Relaxed structures: SrMoF6

In SrMoF6, one Mo atom in 4 was replaced by In, Sb or Bi. All runs used one cell of 32 atoms, in which the atoms and the lattice relaxed.

SrMoF6 (R-3), spin-polarized, relaxed in r2SCAN+rVV10:
{"group": "R-3", "cell": {"a": 6.191, "c": 14.883}, "sites": [["F", "18f", 0.0327, 0.5305, 0.2409], ["Mo", "3b", 0, 0, 0.5], ["Sr", "3a", 0, 0, 0]]}

In substituting for Mo in SrMoF6 (R-3), 1 in 4, spin-polarized, relaxed in r2SCAN:
{"group": "R-3", "cell": {"a": 12.383, "c": 15.246}, "sites": [["F", "18f", 0.0208, 0.2639, 0.7612], ["F", "18f", 0.0227, 0.7667, 0.7594], ["F", "18f", 0.0707, 0.9125, 0.4212], ["F", "18f", 0.0886, 0.1835, 0.9081], ["In", "3b", 0, 0, 0.5], ["Mo", "9d", 0, 0.5, 0.5], ["Sr", "3a", 0, 0, 0], ["Sr", "9e", 0, 0.5, 0]]}

In substituting for Mo in SrMoF6 (R-3), 1 in 4, spin-polarized, relaxed in PBEsol:
{"group": "R-3", "cell": {"a": 12.359, "c": 15.145}, "sites": [["F", "18f", 0.0203, 0.2642, 0.761], ["F", "18f", 0.0214, 0.7648, 0.7599], ["F", "18f", 0.0723, 0.9136, 0.4206], ["F", "18f", 0.0888, 0.1838, 0.9082], ["In", "3b", 0, 0, 0.5], ["Mo", "9d", 0, 0.5, 0.5], ["Sr", "3a", 0, 0, 0], ["Sr", "9e", 0, 0.5, 0]]}

In substituting for Mo in SrMoF6 (R-3), 1 in 4, spin-polarized, relaxed in HSE06:
{"group": "R-3", "cell": {"a": 12.39, "c": 15.258}, "sites": [["F", "18f", 0.0215, 0.264, 0.7616], ["F", "18f", 0.0235, 0.7669, 0.7597], ["F", "18f", 0.0717, 0.9134, 0.4212], ["F", "18f", 0.0893, 0.1841, 0.9077], ["In", "3b", 0, 0, 0.5], ["Mo", "9d", 0, 0.5, 0.5], ["Sr", "3a", 0, 0, 0], ["Sr", "9e", 0, 0.5, 0]]}

Sb substituting for Mo in SrMoF6 (R-3), 1 in 4, spin-polarized, relaxed in r2SCAN:
{"group": "R-3", "cell": {"a": 12.302, "c": 15.113}, "sites": [["F", "18f", 0.0089, 0.2713, 0.7678], ["F", "18f", 0.0238, 0.7761, 0.7522], ["F", "18f", 0.0387, 0.8888, 0.4223], ["F", "18f", 0.0831, 0.1846, 0.9087], ["Mo", "9d", 0, 0.5, 0.5], ["Sb", "3b", 0, 0, 0.5], ["Sr", "3a", 0, 0, 0], ["Sr", "9e", 0, 0.5, 0]]}

Sb substituting for Mo in SrMoF6 (R-3), 1 in 4, spin-polarized, relaxed in PBEsol (doubtful):
{"group": "R-3", "cell": {"a": 12.266, "c": 15.247}, "sites": [["F", "18f", 0.0117, 0.2693, 0.7703], ["F", "18f", 0.0284, 0.7796, 0.7535], ["F", "18f", 0.0343, 0.8743, 0.4167], ["F", "18f", 0.0907, 0.1842, 0.9088], ["Mo", "9d", 0, 0.5, 0.5], ["Sb", "3b", 0, 0, 0.5], ["Sr", "3a", 0, 0, 0], ["Sr", "9e", 0, 0.5, 0]]}

Sb substituting for Mo in SrMoF6 (R-3), 1 in 4, spin-polarized, relaxed in HSE06:
{"group": "R-3", "cell": {"a": 12.356, "c": 15.143}, "sites": [["F", "18f", 0.0111, 0.2679, 0.7668], ["F", "18f", 0.0232, 0.7712, 0.7536], ["F", "18f", 0.0443, 0.894, 0.4226], ["F", "18f", 0.0856, 0.1853, 0.9082], ["Mo", "9d", 0, 0.5, 0.5], ["Sb", "3b", 0, 0, 0.5], ["Sr", "3a", 0, 0, 0], ["Sr", "9e", 0, 0.5, 0]]}

Bi substituting for Mo in SrMoF6 (R-3), 1 in 4, spin-polarized, relaxed in r2SCAN (doubtful: two programs disagree under PBEsol):
{"group": "R-3", "cell": {"a": 12.226, "c": 15.439}, "sites": [["Bi", "3b", 0, 0, 0.5], ["F", "18f", 0.0094, 0.2698, 0.7729], ["F", "18f", 0.0238, 0.8628, 0.4147], ["F", "18f", 0.0308, 0.7857, 0.7529], ["F", "18f", 0.0907, 0.1842, 0.9093], ["Mo", "9d", 0, 0.5, 0.5], ["Sr", "3a", 0, 0, 0], ["Sr", "9e", 0, 0.5, 0]]}

Bi substituting for Mo in SrMoF6 (R-3), 1 in 4, spin-polarized, relaxed in PBEsol (doubtful: two programs disagree under PBEsol):
{"group": "R-3", "cell": {"a": 12.244, "c": 15.308}, "sites": [["Bi", "3b", 0, 0, 0.5], ["F", "18f", 0.0096, 0.2694, 0.7725], ["F", "18f", 0.0273, 0.8655, 0.4144], ["F", "18f", 0.0298, 0.7824, 0.7528], ["F", "18f", 0.0919, 0.1845, 0.909], ["Mo", "9d", 0, 0.5, 0.5], ["Sr", "3a", 0, 0, 0], ["Sr", "9e", 0, 0.5, 0]]}

Bi substituting for Mo in SrMoF6 (R-3), 1 in 4, spin-polarized, relaxed in HSE06:
{"group": "R-3", "cell": {"a": 12.309, "c": 15.459}, "sites": [["Bi", "3b", 0, 0, 0.5], ["F", "18f", 0.0125, 0.2691, 0.7713], ["F", "18f", 0.0308, 0.7827, 0.7544], ["F", "18f", 0.0309, 0.8688, 0.4152], ["F", "18f", 0.0912, 0.185, 0.9085], ["Mo", "9d", 0, 0.5, 0.5], ["Sr", "3a", 0, 0, 0], ["Sr", "9e", 0, 0.5, 0]]}
